Relaxed surfaces of ZnGa2TeS3 (P1)

Miller indices refer to the conventional cell with roughly a = 5.5 Å, b = 5.5 Å, c = 6.6 Å, alpha = 114.3°, beta = 114.3°, gamma = 90.0°. A slab's termination, or an adsorbate's site, needn't be the most stable one. Unless it was free, the lattice is the bulk crystal's, which may come from another functional.

A (01-1) slab (6 Ga, 9 S, 3 Te and 3 Zn atoms), relaxed in r2SCAN with the first 7 atoms held:
21
Lattice="5.5567 0 0 -2.6903 6.106 0 0 0 27.5236" pbc="T T F"
S -1.091 5.41 11.964
Zn 2.984 3.634 12.493
Te 4.588 1.598 12.907
Ga 0.281 5.868 13.758
S 1.653 4.123 14.373
Ga 0.412 2.268 14.997
S 1.74 0.469 15.559
S 1.418 1.858 7.159
Te -1.168 4.201 8.019
Zn 0.259 0.336 8.263
Ga 2.725 2.364 8.837
S 4.071 0.633 9.672
Ga 0.229 4.804 10.128
S 1.577 3.066 10.746
S -0.857 2.809 16.858
Zn 3.166 1.113 17.285
Te 1.978 5.077 17.72
Ga 0.437 3.186 18.717
S 1.914 1.5 19.305
Ga -1.75 5.567 19.381
S -0.758 3.943 20.471

A (01-1) slab (6 Ga, 9 S, 3 Te and 3 Zn atoms), relaxed in r2SCAN with the first 9 atoms held:
21
Lattice="5.5567 0 0 -2.6903 6.106 0 0 0 28.3494" pbc="T T F"
Zn 2.984 3.634 11.551
Te 4.588 1.598 11.964
Ga 0.281 5.868 12.816
S 1.653 4.123 13.43
Ga 0.412 2.268 14.054
S 1.74 0.469 14.617
S -0.898 2.841 15.856
Zn 3.178 1.065 16.385
Te 2.091 5.135 16.799
Te -1.147 4.271 7.058
Ga 3.206 2.515 8.386
S 4.197 0.571 8.484
Ga 0.221 4.947 9.132
S 1.547 3.089 9.807
S -1.08 5.391 11.045
Ga 0.473 3.268 17.616
S 1.891 1.579 18.317
Ga -2.136 5.89 18.897
S -0.802 3.981 19.452
Zn 0.804 5.214 20.239
S 5.151 0.267 20.866

A (100) slab (6 Ga, 9 S, 3 Te and 3 Zn atoms), relaxed in r2SCAN with the first 7 atoms held:
21
Lattice="5.4782 0 0 -2.7156 6.1537 0 0 0 27.5804" pbc="T T F"
S 1.779 2.618 11.996
Zn 3.112 0.759 12.562
S -0.852 5.02 13.263
Ga 0.565 3.29 13.821
Te 4.488 1.414 14.698
Ga -2.127 5.551 15.102
S 1.975 3.751 15.585
S 1.63 5.375 7.075
Zn 2.519 3.643 8.109
S 1.653 1.521 8.394
Ga 0.469 5.974 8.83
Te -1.085 4.107 9.847
Ga 0.362 2.01 10.219
S 4.476 0.256 10.765
S -0.774 6.067 16.923
Zn 0.634 4.296 17.391
S -0.516 2.321 18.101
Ga 0.777 0.501 18.781
Ga 3.236 2.676 19.413
Te 1.925 4.836 19.715
S 2.203 1.044 20.446

A (10-1) slab (6 Ga, 9 S, 3 Te and 3 Zn atoms), relaxed in r2SCAN with the first 7 atoms held:
21
Lattice="5.4782 0 0 -2.5194 5.9805 0 0 0 28.0415" pbc="T T F"
S 1.668 5.338 12.137
Ga 2.912 1.163 12.774
S -1.179 2.911 13.355
Ga 3.085 4.787 13.869
S 1.536 0.509 14.519
Zn 0.153 2.29 15.196
Te 1.53 4.41 15.905
S 1.452 2.904 7.054
S 4.109 0.448 8.236
Ga 0.46 4.485 8.198
Ga 2.787 2.262 8.762
S -1.335 4.081 9.422
Zn 2.872 5.92 10.232
Te 1.338 2.008 10.871
S 4.406 1.769 17.127
Ga 3.147 3.539 17.799
S -1.04 5.394 18.226
Ga 0.245 1.242 19.015
S 1.734 2.965 19.497
Zn 0.666 5.018 19.719
Te 4.414 0.734 21.115

A (010) slab (6 Ga, 9 S, 3 Te and 3 Zn atoms), relaxed in r2SCAN with the first 7 atoms held:
21
Lattice="5.5567 0 0 -2.4969 5.99 0 0 0 27.8722" pbc="T T F"
Te 1.721 1.579 12.058
Ga 3.103 3.661 12.751
S 1.792 5.454 13.353
Ga 0.105 1.182 14.042
S -1.127 3.053 14.535
Zn 0.311 4.832 15.098
S 1.477 0.647 15.814
Te -1.094 5.253 6.918
Ga 2.592 0.967 8.337
S 1.572 2.974 8.354
Ga 3.025 4.657 8.995
S 4.333 0.567 9.638
Zn 0.125 2.469 10.23
S -1.226 4.234 10.818
Te 1.876 3.982 16.97
Ga 0.216 0.018 17.734
S 4.552 1.863 18.289
Ga 0.382 3.588 19.111
S -0.924 5.462 19.492
Zn 2.735 1.477 19.647
S 1.699 3.072 20.78
